Relaxed structures from a DFT study of interstitial H in amorphous In-Ga-Zn oxide (In:Ga:Zn = 10:1:1)

They can include metastable forms and reference structures, such as a clean host or a free molecule. Learned potentials proposed many of the starting structures, and made any amorphous part.

A periodic cell (Ga6HIn60O105Zn6, charge +1), relaxed in r2SCAN:
178
Lattice="13.3122 0 0 0 13.3122 0 0 0 13.3122" pbc="T T T"
O 5.166 6.333 0.002
In 12.014 8.835 0.197
In 2.223 2.806 0.409
Zn 7.096 6.003 0.491
O 2.909 0.753 0.623
O 9.974 8.167 0.688
In 10.002 3.679 0.818
O 9.076 5.575 0.849
In 7.539 12.578 0.821
O 6.437 4.119 0.907
O 1.186 11.714 0.902
In 7.999 8.858 0.95
O 5.821 9.25 0.971
O 6.249 0.948 1.107
O 11.012 1.748 1.119
O 3.666 4.163 1.082
Zn 5.005 11.006 1.143
Zn 12.958 1.98 1.232
In 2.706 6.127 1.156
O 3.323 8.122 1.193
In 12.37 12.185 1.226
Ga 7.308 2.51 1.361
In 1.931 9.744 1.39
O 11.82 4.68 1.549
O 8.252 10.76 1.571
O 12.448 7.434 1.741
O 11.976 10.275 1.794
In 10.643 6.54 1.96
O 0.16 0.37 2.174
O 3.439 11.082 2.183
O 1.252 2.86 2.296
O 7.132 7.29 2.251
O 8.846 2.899 2.484
In 5.055 7.973 2.495
In 2.224 12.921 2.521
In 5.3 4.346 2.74
O 8.14 13.27 2.793
O 1.474 5.886 2.871
In 9.964 1.129 2.958
O 4.215 6.158 3.015
O 6.366 2.545 3.149
O 5.926 11.725 3.088
O 11.072 12.65 3.051
In 13.14 4.161 3.214
O 1.439 9.098 3.371
In 5.936 0.527 3.519
In 0.127 7.528 3.505
O 3.836 0.583 3.616
In 7.994 11.26 3.572
Ga 7.855 6.523 3.744
O 9.668 6.351 3.758
In 11.338 10.514 3.762
O 11.815 2.422 3.908
In 2.523 2.375 4.133
In 12.71 0.397 4.228
O 3.924 3.866 4.217
O 6.923 4.994 4.204
Ga 2.791 5.363 4.164
O 9.42 9.765 4.157
In 4.299 10.924 4.185
O 4.85 8.933 4.318
O 12.48 5.848 4.428
O 1.408 0.694 4.49
O 2.344 11.555 4.549
In 7.84 2.961 4.649
O 1.298 4.023 4.799
O 12.293 8.894 4.811
O 12.774 11.635 4.912
O 9.36 1.354 4.978
In 0.971 10.083 5.207
O 7.427 7.406 5.326
O 6.617 1.051 5.535
In 10.654 5.642 5.473
O 7.67 11.37 5.6
O 2.63 6.319 5.718
O 9.42 3.97 5.81
In 2.821 13.139 5.837
In 8.722 8.902 5.913
In 11.066 2.446 5.968
In 4.103 7.969 6.009
O 3.254 1.811 6.226
In 0.561 5.414 6.196
O 4.628 11.748 6.183
O 12.295 0.774 6.3
In 6.715 5.649 6.358
In 8.598 13.256 6.354
O 2.544 9.305 6.507
O 6.89 3.524 6.597
O 10.125 7.375 6.635
O 11.941 4.369 6.69
In 5.246 2.239 6.804
O 0.274 7.357 6.856
In 11.928 8.556 6.944
O 10.264 11.896 6.874
O 4.991 6.416 7.021
In 12.369 12.07 7.011
O 0.067 10.164 7.208
In 6.432 10.835 7.241
O 9.773 1.619 7.64
Zn 2.254 2.843 7.611
Zn 3.379 5.404 7.608
O 5.051 9.237 7.596
O 2.128 12.408 7.706
O 8.105 9.553 7.798
In 3.521 10.826 7.814
In 8.654 3.404 7.89
O 1.233 4.448 7.901
O 4.105 3.666 8.003
O 7.987 5.51 8.066
O 7.651 12.469 8.105
In 1.449 8.444 8.19
In 9.58 10.866 8.539
In 9.751 6.45 8.644
O 5.407 1.398 8.728
O 11.112 9.459 8.671
In 12.466 4.523 8.83
O 2.788 6.815 8.825
O 11.794 6.606 8.873
O 12.619 12.793 9.039
O 10.251 4.327 9.136
O 5.24 11.656 9.112
Ga 6.286 13.21 9.138
In 11.134 1.078 9.172
O 2.276 1.869 9.301
O 12.629 2.494 9.395
In 4.482 8.045 9.432
O 2.893 9.646 9.406
In 1.425 13.216 9.48
O 6.338 7.136 9.66
O 7.795 3.155 9.829
In 4.193 2.699 9.991
In 6.859 5.148 9.951
O 10.183 12.415 9.983
O 0.594 8.112 10.156
O 9.482 7.665 10.335
In 11.762 8.172 10.325
O 4.979 4.638 10.572
In 7.533 8.495 10.621
O 0.303 4.808 10.65
O 7.156 0.05 10.768
O 10.011 1.85 10.809
Ga 9.614 3.741 10.818
In 1.776 6.301 10.771
O 8.629 10.413 10.763
In 0.898 2.701 10.851
O 1.005 11.389 10.884
In 12.196 11.673 10.907
O 5.624 9.326 11.023
Ga 8.644 12.343 11.013
H 9.505 10.144 11.152
In 4.771 11.223 11.181
O 0.836 0.67 11.345
O 8.43 5.148 11.35
O 3.256 7.687 11.306
In 1.816 9.454 11.344
O 3.67 13.001 11.33
Zn 7.393 2.003 11.38
O 11.441 9.851 11.611
O 2.891 3.21 11.736
O 5.487 2.279 11.829
O 10.815 4.202 12.222
O 11.726 6.96 12.185
In 9.612 6.62 12.296
O 3.399 10.312 12.543
In 1.91 12.615 12.488
In 10.36 0.978 12.628
In 4.848 4.302 12.615
O 7.671 7.667 12.575
O 11.875 12.827 12.635
In 12.75 5.065 12.736
In 4.647 8.312 12.725
O 9.04 12.675 12.746
In 4.791 0.642 12.898
O 1.435 5.82 12.87
O 0.229 3.006 12.975
O 5.786 12.004 12.996
O 8.467 2.285 13.107
O 0.753 9.075 13.116

A periodic cell (Ga6HIn60O105Zn6, charge +1), relaxed in HSE06:
178
Lattice="13.3122 0 0 0 13.3122 0 0 0 13.3122" pbc="T T T"
In 12.011 8.841 0.205
In 2.224 2.814 0.405
Zn 7.094 5.998 0.491
O 2.904 0.774 0.612
O 9.969 8.169 0.706
In 10.009 3.672 0.815
O 9.091 5.569 0.834
In 7.547 12.579 0.812
O 6.423 4.114 0.903
O 1.199 11.725 0.892
In 7.994 8.844 0.978
O 5.808 9.215 0.99
O 6.26 0.944 1.092
O 11.012 1.741 1.11
O 3.645 4.19 1.055
Zn 12.957 1.988 1.24
In 2.668 6.125 1.153
O 3.31 8.101 1.207
Zn 5.049 10.994 1.197
In 12.385 12.197 1.232
Ga 7.314 2.509 1.35
In 1.944 9.75 1.384
O 11.822 4.681 1.554
O 8.189 10.747 1.594
O 12.421 7.456 1.76
O 11.939 10.303 1.783
In 10.64 6.53 1.95
O 0.181 0.366 2.18
O 3.436 11.083 2.186
O 1.238 2.875 2.289
O 7.131 7.269 2.263
O 8.853 2.892 2.464
In 5.046 7.953 2.504
In 2.236 12.927 2.505
In 5.291 4.332 2.731
O 8.155 13.275 2.759
O 1.472 5.911 2.877
In 9.96 1.137 2.962
O 4.224 6.143 3.008
O 6.373 2.547 3.121
O 5.906 11.755 3.103
O 11.088 12.676 3.053
In 13.138 4.172 3.217
O 1.398 9.127 3.36
In 5.906 0.55 3.516
In 0.117 7.541 3.501
O 3.811 0.61 3.575
In 7.991 11.303 3.58
Ga 7.859 6.47 3.735
O 9.675 6.337 3.751
In 11.344 10.524 3.757
O 11.814 2.421 3.91
In 2.502 2.373 4.14
In 12.715 0.4 4.223
O 3.897 3.857 4.176
O 6.917 4.964 4.217
Ga 2.79 5.367 4.158
O 9.421 9.83 4.211
In 4.291 10.929 4.191
O 4.823 8.935 4.311
O 12.488 5.855 4.434
O 1.401 0.701 4.518
O 2.351 11.568 4.561
In 7.803 2.938 4.676
O 1.293 4.037 4.787
O 12.286 8.898 4.81
O 12.769 11.636 4.903
O 9.338 1.353 4.982
In 0.976 10.102 5.204
O 7.461 7.363 5.317
O 6.561 1.138 5.499
In 10.661 5.614 5.463
O 7.625 11.541 5.564
O 2.632 6.323 5.711
O 9.415 3.959 5.809
In 8.784 8.811 5.889
In 2.808 13.142 5.855
In 11.058 2.442 5.957
In 4.105 7.986 6.019
O 3.259 1.805 6.227
In 0.564 5.417 6.191
O 4.619 11.745 6.184
O 12.274 0.767 6.283
In 6.733 5.642 6.372
In 8.638 13.263 6.383
O 2.543 9.307 6.515
O 6.895 3.536 6.642
O 10.169 7.336 6.638
O 11.94 4.357 6.678
In 5.239 2.252 6.824
O 0.272 7.345 6.894
In 11.952 8.56 6.928
O 10.271 11.91 6.906
O 5.004 6.421 6.977
In 12.36 12.078 6.999
O 0.059 10.182 7.185
In 6.451 10.859 7.187
O 9.786 1.625 7.648
Zn 2.254 2.839 7.625
Zn 3.398 5.418 7.599
O 5.071 9.26 7.592
O 8.135 9.595 7.682
O 2.159 12.411 7.729
In 3.544 10.827 7.832
In 8.668 3.408 7.9
O 1.217 4.444 7.882
O 4.093 3.668 8.009
O 8.006 5.519 8.08
O 7.621 12.481 8.093
In 1.47 8.433 8.192
In 9.601 10.834 8.528
O 11.106 9.412 8.649
O 5.404 1.402 8.738
In 9.773 6.432 8.668
In 12.48 4.508 8.821
O 2.806 6.82 8.83
O 11.796 6.571 8.925
O 12.613 12.792 9.036
O 10.264 4.308 9.133
O 5.224 11.653 9.147
Ga 6.265 13.201 9.143
In 11.149 1.082 9.175
O 2.28 1.86 9.313
O 12.644 2.491 9.394
O 2.891 9.634 9.399
In 4.48 8.057 9.452
In 1.408 13.218 9.473
O 6.329 7.134 9.669
O 7.83 3.162 9.846
In 4.194 2.701 9.997
In 6.89 5.155 9.962
O 10.186 12.38 9.975
O 0.6 8.119 10.152
O 9.467 7.672 10.329
In 11.77 8.163 10.326
O 5.033 4.602 10.576
O 0.32 4.802 10.643
In 7.515 8.471 10.657
O 8.607 10.401 10.732
O 7.165 0.046 10.755
O 10.05 1.833 10.815
Ga 9.631 3.728 10.818
In 1.759 6.316 10.776
In 0.908 2.7 10.851
O 0.999 11.393 10.892
In 12.197 11.674 10.92
O 5.617 9.31 11.044
Ga 8.644 12.335 10.993
H 9.472 10.132 11.124
In 4.775 11.208 11.214
O 0.836 0.67 11.332
O 8.471 5.165 11.331
O 3.241 7.679 11.307
In 1.807 9.459 11.347
Zn 7.372 1.998 11.377
O 3.671 12.97 11.377
O 11.47 9.839 11.599
O 2.89 3.224 11.729
O 5.465 2.26 11.839
O 10.83 4.171 12.228
O 11.714 6.957 12.192
In 9.614 6.636 12.299
O 3.401 10.264 12.538
In 1.897 12.635 12.484
In 10.35 0.966 12.634
In 4.845 4.304 12.609
O 7.694 7.675 12.594
O 11.864 12.815 12.645
In 12.744 5.05 12.716
In 4.618 8.305 12.738
O 9.029 12.668 12.729
In 4.788 0.631 12.914
O 1.401 5.841 12.869
O 0.246 3.006 12.97
O 5.783 11.995 13.019
O 8.471 2.288 13.094
O 0.747 9.096 13.128
O 5.183 6.332 13.273

A periodic cell (Ga6HIn60O105Zn6, charge +1), relaxed in r2SCAN:
178
Lattice="13.3122 0 0 0 13.3122 0 0 0 13.3122" pbc="T T T"
O 5.138 6.332 0.029
In 11.878 8.799 0.246
In 2.229 2.769 0.408
Zn 7.093 5.993 0.48
O 2.91 0.717 0.622
In 10.003 3.646 0.796
O 9.922 8.126 0.759
In 7.559 12.603 0.796
O 6.435 4.12 0.891
O 9.074 5.546 0.856
O 1.143 11.629 0.868
In 7.966 8.857 0.969
O 5.791 9.246 0.992
O 6.239 0.947 1.098
O 11.009 1.71 1.095
O 3.659 4.141 1.081
Zn 12.952 1.956 1.217
In 2.707 6.097 1.163
O 3.299 8.114 1.19
Zn 5.101 11.044 1.228
In 12.328 12.196 1.235
Ga 7.31 2.51 1.357
In 2.038 9.758 1.508
O 11.825 4.651 1.554
O 8.216 10.763 1.57
O 12.438 7.426 1.75
O 11.961 10.27 1.79
In 10.643 6.478 1.981
O 0.174 0.341 2.168
O 7.117 7.257 2.242
O 3.467 11.148 2.19
O 1.256 2.833 2.299
O 8.854 2.904 2.479
In 5.056 7.947 2.497
In 2.219 12.943 2.528
In 5.292 4.333 2.729
O 8.152 13.295 2.757
O 1.47 5.881 2.884
In 9.971 1.144 2.961
O 4.2 6.145 3.007
O 6.366 2.548 3.112
O 5.928 11.738 3.086
O 11.07 12.643 3.059
In 13.141 4.13 3.217
O 1.435 9.075 3.401
In 5.923 0.542 3.508
In 0.11 7.507 3.526
O 3.825 0.597 3.612
In 8.019 11.302 3.564
Ga 7.843 6.472 3.725
O 9.659 6.342 3.776
In 11.347 10.495 3.772
O 11.813 2.396 3.908
In 2.526 2.367 4.15
O 9.418 9.774 4.132
In 12.704 0.371 4.24
O 3.925 3.861 4.221
O 6.903 4.963 4.207
Ga 2.789 5.354 4.176
In 4.314 10.948 4.214
O 4.832 8.943 4.295
O 12.466 5.816 4.424
O 1.397 0.688 4.496
O 2.337 11.547 4.548
In 7.803 2.931 4.673
O 1.298 4.015 4.805
O 12.286 8.873 4.822
O 12.765 11.612 4.933
O 9.356 1.335 4.985
In 0.974 10.075 5.233
O 7.411 7.378 5.29
O 6.57 1.134 5.49
In 10.647 5.604 5.481
O 7.656 11.504 5.556
O 2.666 6.298 5.74
O 9.406 3.943 5.812
In 8.768 8.825 5.847
In 2.799 13.135 5.854
In 11.058 2.424 5.979
In 4.138 7.981 6.01
O 3.226 1.809 6.237
In 0.55 5.384 6.207
O 4.634 11.783 6.176
O 12.268 0.737 6.301
In 6.726 5.651 6.37
In 8.666 13.244 6.396
O 2.568 9.302 6.497
O 6.879 3.541 6.633
O 10.15 7.339 6.634
O 11.935 4.34 6.696
In 5.229 2.246 6.806
O 0.297 7.343 6.816
In 11.938 8.525 6.978
O 10.257 11.856 6.98
In 12.349 12.036 7.046
O 5.024 6.454 7.068
O 0.077 10.135 7.222
In 6.488 10.858 7.221
Zn 2.239 2.845 7.625
Zn 3.401 5.412 7.579
O 5.092 9.262 7.571
O 8.128 9.531 7.65
O 9.78 1.621 7.656
O 2.134 12.388 7.72
In 3.566 10.837 7.811
In 8.653 3.409 7.901
O 1.202 4.438 7.923
O 4.085 3.675 7.995
O 8.006 5.525 8.069
O 7.598 12.532 8.064
In 1.476 8.408 8.163
In 9.545 10.777 8.63
O 5.379 1.41 8.732
In 9.762 6.467 8.666
O 11.139 9.43 8.704
In 12.454 4.503 8.848
O 2.815 6.797 8.827
O 11.818 6.607 8.875
O 12.643 12.787 9.049
O 5.222 11.665 9.117
In 11.114 1.043 9.205
O 10.25 4.343 9.152
Ga 6.267 13.223 9.151
O 2.27 1.871 9.313
O 2.926 9.604 9.347
O 12.612 2.473 9.421
In 4.536 8.024 9.406
In 1.433 13.209 9.491
O 6.411 7.186 9.684
O 7.787 3.181 9.828
In 4.192 2.719 9.989
In 6.87 5.184 9.959
O 10.211 12.424 10.047
O 0.625 8.087 10.155
O 9.507 7.666 10.365
In 11.778 8.168 10.355
O 8.267 10.546 10.355
O 4.979 4.67 10.566
In 7.57 8.61 10.641
O 0.303 4.795 10.668
O 7.155 0.086 10.77
O 10.002 1.873 10.819
Ga 9.607 3.747 10.826
In 1.795 6.268 10.758
In 0.89 2.68 10.861
O 1.001 11.354 10.906
In 12.166 11.67 10.903
Ga 8.579 12.232 10.982
O 5.566 9.296 11.051
In 1.9 9.442 11.225
In 4.819 11.223 11.194
O 3.249 7.675 11.31
O 3.703 12.999 11.322
O 0.879 0.647 11.372
Zn 7.394 1.996 11.357
O 8.41 5.133 11.388
O 2.884 3.239 11.74
O 11.665 9.813 11.684
O 5.48 2.298 11.826
O 10.818 4.219 12.221
O 11.711 6.963 12.23
In 9.588 6.615 12.304
O 3.34 10.344 12.523
In 1.962 12.563 12.485
In 10.316 0.922 12.602
In 4.847 4.3 12.608
O 7.657 7.688 12.579
O 11.881 12.828 12.641
In 12.751 5.062 12.741
In 4.644 8.304 12.727
O 9.031 12.599 12.71
In 4.808 0.642 12.882
O 1.402 5.901 12.883
O 0.238 3.004 12.983
O 5.793 11.993 13.007
O 8.462 2.252 13.109
O 0.729 9.214 13.14
H 0.528 10.169 13.098

A periodic cell (Ga6HIn60O105Zn6, charge +1), relaxed in HSE06:
178
Lattice="13.3122 0 0 0 13.3122 0 0 0 13.3122" pbc="T T T"
In 11.868 8.808 0.247
In 2.227 2.786 0.407
Zn 7.093 5.992 0.482
O 2.899 0.743 0.611
In 10.009 3.644 0.79
O 9.086 5.547 0.832
O 9.915 8.136 0.771
In 7.562 12.601 0.79
O 6.421 4.116 0.889
O 1.155 11.636 0.852
In 7.958 8.847 0.985
O 5.778 9.216 1.008
O 6.246 0.941 1.091
O 11.009 1.704 1.089
O 3.641 4.169 1.056
Zn 12.949 1.963 1.225
In 2.674 6.098 1.16
O 3.29 8.094 1.204
In 12.34 12.207 1.245
Ga 7.316 2.509 1.346
Zn 5.128 11.028 1.261
In 2.056 9.76 1.498
O 11.822 4.655 1.56
O 8.148 10.751 1.594
O 12.407 7.448 1.762
O 11.928 10.294 1.777
In 10.635 6.475 1.965
O 0.198 0.333 2.175
O 3.464 11.151 2.194
O 1.232 2.849 2.292
O 7.118 7.244 2.255
O 8.864 2.897 2.455
In 5.05 7.93 2.505
In 2.229 12.95 2.512
In 5.285 4.322 2.724
O 8.174 13.294 2.723
O 1.469 5.908 2.887
In 9.967 1.153 2.969
O 4.21 6.133 2.998
O 6.379 2.556 3.087
O 5.91 11.773 3.109
O 11.088 12.667 3.062
In 13.131 4.141 3.22
O 1.397 9.106 3.383
In 5.882 0.572 3.496
In 0.101 7.519 3.513
O 3.792 0.633 3.565
In 8.017 11.342 3.571
Ga 7.849 6.434 3.722
O 9.666 6.316 3.762
In 11.356 10.499 3.764
O 11.806 2.389 3.914
In 12.707 0.369 4.238
In 2.498 2.368 4.157
O 3.894 3.854 4.178
O 6.897 4.943 4.224
Ga 2.788 5.362 4.168
O 9.426 9.831 4.175
In 4.309 10.952 4.219
O 4.809 8.945 4.288
O 12.472 5.826 4.428
O 1.387 0.694 4.527
O 2.348 11.562 4.561
In 7.767 2.913 4.7
O 1.287 4.03 4.79
O 12.286 8.874 4.817
O 12.761 11.607 4.926
O 9.321 1.327 4.996
In 0.984 10.091 5.227
O 7.452 7.347 5.288
O 6.476 1.209 5.447
In 10.649 5.582 5.47
O 7.647 11.605 5.537
O 2.667 6.302 5.731
O 9.401 3.931 5.812
In 8.811 8.775 5.832
In 2.788 13.139 5.871
In 11.046 2.418 5.97
In 4.143 7.999 6.018
O 3.223 1.806 6.238
In 0.549 5.386 6.2
O 4.625 11.775 6.178
O 12.232 0.719 6.282
In 6.749 5.645 6.383
In 8.734 13.226 6.437
O 2.568 9.302 6.505
O 10.184 7.315 6.632
O 6.885 3.545 6.672
O 11.93 4.328 6.679
In 5.215 2.26 6.826
O 0.294 7.33 6.858
O 5.039 6.458 7.017
In 11.96 8.527 6.954
O 10.27 11.843 7.027
In 12.347 12.035 7.039
O 0.072 10.147 7.196
In 6.504 10.879 7.177
Zn 2.236 2.844 7.641
Zn 3.425 5.429 7.569
O 5.106 9.286 7.569
O 8.15 9.57 7.575
O 9.795 1.617 7.667
O 2.16 12.393 7.74
In 3.586 10.841 7.829
In 8.663 3.406 7.912
O 1.18 4.432 7.903
O 4.071 3.68 8.002
O 7.557 12.552 8.039
O 8.024 5.53 8.081
In 1.498 8.395 8.164
In 9.57 10.722 8.643
O 5.371 1.419 8.743
In 9.784 6.446 8.682
O 11.148 9.38 8.683
In 12.466 4.487 8.837
O 2.836 6.803 8.831
O 11.819 6.566 8.923
O 12.641 12.782 9.045
O 10.262 4.319 9.143
In 11.13 1.044 9.215
O 5.199 11.672 9.156
Ga 6.246 13.219 9.154
O 2.274 1.864 9.325
O 2.925 9.597 9.346
O 12.627 2.469 9.419
In 4.535 8.037 9.429
In 1.416 13.216 9.481
O 6.402 7.187 9.691
O 7.821 3.186 9.845
In 4.194 2.723 9.996
In 6.9 5.195 9.969
O 10.226 12.394 10.048
O 0.633 8.095 10.151
O 9.499 7.672 10.349
O 8.276 10.529 10.336
In 11.788 8.152 10.354
O 5.034 4.634 10.574
O 7.17 0.078 10.749
O 0.321 4.792 10.66
In 7.561 8.604 10.652
O 10.041 1.857 10.829
Ga 9.628 3.733 10.824
In 1.779 6.284 10.763
In 0.899 2.683 10.861
O 0.999 11.359 10.92
In 12.169 11.67 10.921
Ga 8.586 12.221 10.962
O 5.565 9.287 11.066
In 1.896 9.448 11.227
In 4.815 11.209 11.224
O 3.238 7.667 11.309
O 0.864 0.65 11.351
Zn 7.375 1.988 11.351
O 8.456 5.153 11.361
O 3.692 12.966 11.376
O 2.885 3.244 11.734
O 11.682 9.799 11.67
O 5.461 2.277 11.838
O 10.835 4.187 12.226
O 11.695 6.96 12.236
In 9.584 6.639 12.298
O 3.355 10.28 12.526
In 1.932 12.598 12.483
In 10.306 0.911 12.612
In 4.849 4.302 12.606
O 7.681 7.709 12.581
In 12.745 5.049 12.722
In 4.621 8.298 12.734
O 9.015 12.597 12.696
O 11.868 12.814 12.655
In 4.8 0.632 12.899
O 1.377 5.907 12.883
O 0.253 3.004 12.977
O 5.788 11.989 13.026
O 8.463 2.257 13.096
H 0.537 10.184 13.119
O 0.724 9.23 13.152
O 5.16 6.333 13.305

A periodic cell (Ga6HIn60O105Zn6, charge +1), relaxed in r2SCAN:
178
Lattice="13.3122 0 0 0 13.3122 0 0 0 13.3122" pbc="T T T"
O 5.073 6.329 0.036
O 9.927 8.675 0.193
In 12.18 8.793 0.205
In 2.236 2.783 0.409
Zn 7.065 6.026 0.446
O 2.916 0.733 0.614
In 9.985 3.661 0.754
In 7.529 12.593 0.808
O 6.489 4.173 0.892
O 9.236 5.722 0.898
In 7.882 8.882 0.947
O 1.178 11.7 0.912
O 5.769 9.267 0.995
O 6.242 0.969 1.079
O 10.988 1.724 1.079
O 3.696 4.122 1.097
Zn 12.937 1.947 1.185
In 2.751 6.112 1.155
O 3.324 8.125 1.244
Zn 5.01 11.052 1.173
In 12.363 12.175 1.229
Ga 7.317 2.525 1.35
In 1.965 9.762 1.43
O 11.898 4.542 1.542
O 8.218 10.76 1.582
O 12.282 7.499 1.844
O 12.027 10.253 1.792
O 0.142 0.37 2.174
In 10.797 6.234 2.2
O 7.128 7.288 2.236
O 3.441 11.109 2.209
O 1.293 2.819 2.306
O 8.874 2.943 2.458
In 5.037 7.983 2.531
In 2.211 12.939 2.515
In 5.301 4.339 2.729
O 8.15 13.309 2.749
In 9.975 1.148 2.949
O 1.483 5.886 2.878
O 4.227 6.151 3.029
O 6.385 2.559 3.099
O 5.927 11.754 3.075
O 11.06 12.63 3.054
In 13.173 4.057 3.249
O 1.426 9.087 3.39
In 5.92 0.551 3.494
In 0.142 7.502 3.534
O 3.823 0.594 3.596
In 8.019 11.314 3.568
Ga 7.815 6.496 3.736
In 11.358 10.471 3.749
O 9.621 6.343 3.847
O 11.809 2.385 3.92
In 2.548 2.355 4.144
O 9.419 9.77 4.125
In 12.701 0.35 4.237
O 3.933 3.861 4.226
O 6.905 4.969 4.214
Ga 2.808 5.362 4.174
In 4.312 10.958 4.205
O 12.377 5.79 4.305
O 4.853 8.958 4.337
O 1.395 0.687 4.495
O 2.338 11.547 4.568
In 7.802 2.93 4.683
O 1.306 4.018 4.821
O 12.286 8.852 4.825
O 12.758 11.595 4.936
O 9.349 1.331 4.979
In 0.981 10.069 5.231
O 7.389 7.398 5.302
O 6.559 1.145 5.477
In 10.647 5.601 5.531
O 7.668 11.492 5.562
O 2.655 6.304 5.737
O 9.418 3.928 5.832
In 8.759 8.843 5.85
In 2.79 13.128 5.862
In 11.058 2.41 5.981
In 4.137 7.986 6.037
O 3.231 1.801 6.235
In 0.58 5.388 6.222
O 4.633 11.764 6.19
O 12.264 0.725 6.298
In 6.725 5.653 6.377
In 8.683 13.23 6.402
O 2.557 9.294 6.521
O 6.883 3.542 6.637
O 10.137 7.345 6.646
O 11.963 4.349 6.683
In 5.23 2.245 6.804
O 0.286 7.334 6.824
In 11.935 8.531 6.964
O 10.259 11.843 6.995
In 12.351 12.029 7.048
O 5.014 6.436 7.059
O 0.074 10.128 7.228
In 6.471 10.854 7.219
Zn 2.242 2.832 7.624
Zn 3.406 5.409 7.608
O 5.077 9.255 7.606
O 9.78 1.612 7.661
O 8.116 9.532 7.661
O 2.127 12.382 7.722
In 3.551 10.826 7.835
In 8.65 3.402 7.905
O 1.213 4.427 7.933
O 4.086 3.666 7.996
O 8.001 5.526 8.08
O 7.601 12.519 8.067
In 1.467 8.42 8.191
In 9.54 10.766 8.646
O 5.396 1.413 8.73
In 9.755 6.474 8.665
O 11.117 9.401 8.693
In 12.457 4.5 8.85
O 2.81 6.802 8.833
O 11.808 6.589 8.886
O 12.64 12.784 9.047
O 5.224 11.664 9.121
In 11.118 1.035 9.211
O 10.243 4.342 9.15
Ga 6.271 13.219 9.151
O 2.279 1.855 9.309
O 12.611 2.473 9.412
O 2.905 9.625 9.407
In 4.509 8.041 9.453
In 1.444 13.19 9.501
O 6.393 7.183 9.693
O 7.801 3.185 9.841
In 4.197 2.711 9.987
In 6.873 5.189 9.974
O 10.207 12.419 10.057
O 0.616 8.074 10.154
In 11.788 8.161 10.345
O 9.501 7.655 10.38
O 8.308 10.508 10.412
O 4.983 4.663 10.562
O 0.314 4.787 10.661
In 7.553 8.584 10.665
O 7.163 0.085 10.766
O 10.019 1.875 10.831
In 0.903 2.668 10.848
Ga 9.593 3.739 10.819
In 1.797 6.275 10.776
O 1.018 11.374 10.886
In 12.192 11.676 10.91
Ga 8.576 12.223 10.99
O 5.574 9.296 11.088
In 4.788 11.217 11.183
O 3.245 7.678 11.313
In 1.816 9.443 11.335
O 3.685 13.003 11.313
O 0.859 0.645 11.368
Zn 7.39 1.99 11.357
O 8.401 5.123 11.432
O 2.897 3.218 11.737
O 11.684 9.812 11.655
O 5.488 2.303 11.825
O 10.806 4.26 12.209
In 9.649 6.6 12.281
O 11.766 6.947 12.251
In 1.945 12.565 12.49
In 10.309 0.899 12.605
In 4.842 4.301 12.604
O 7.641 7.614 12.616
O 3.364 10.356 12.552
O 11.875 12.818 12.647
In 12.78 5.032 12.717
O 9.01 12.592 12.724
In 4.591 8.322 12.753
H 9.948 9.376 12.826
In 4.795 0.649 12.872
O 1.458 5.785 12.889
O 0.242 2.982 12.969
O 5.781 12.004 12.999
O 8.464 2.284 13.097
O 0.888 8.953 13.166
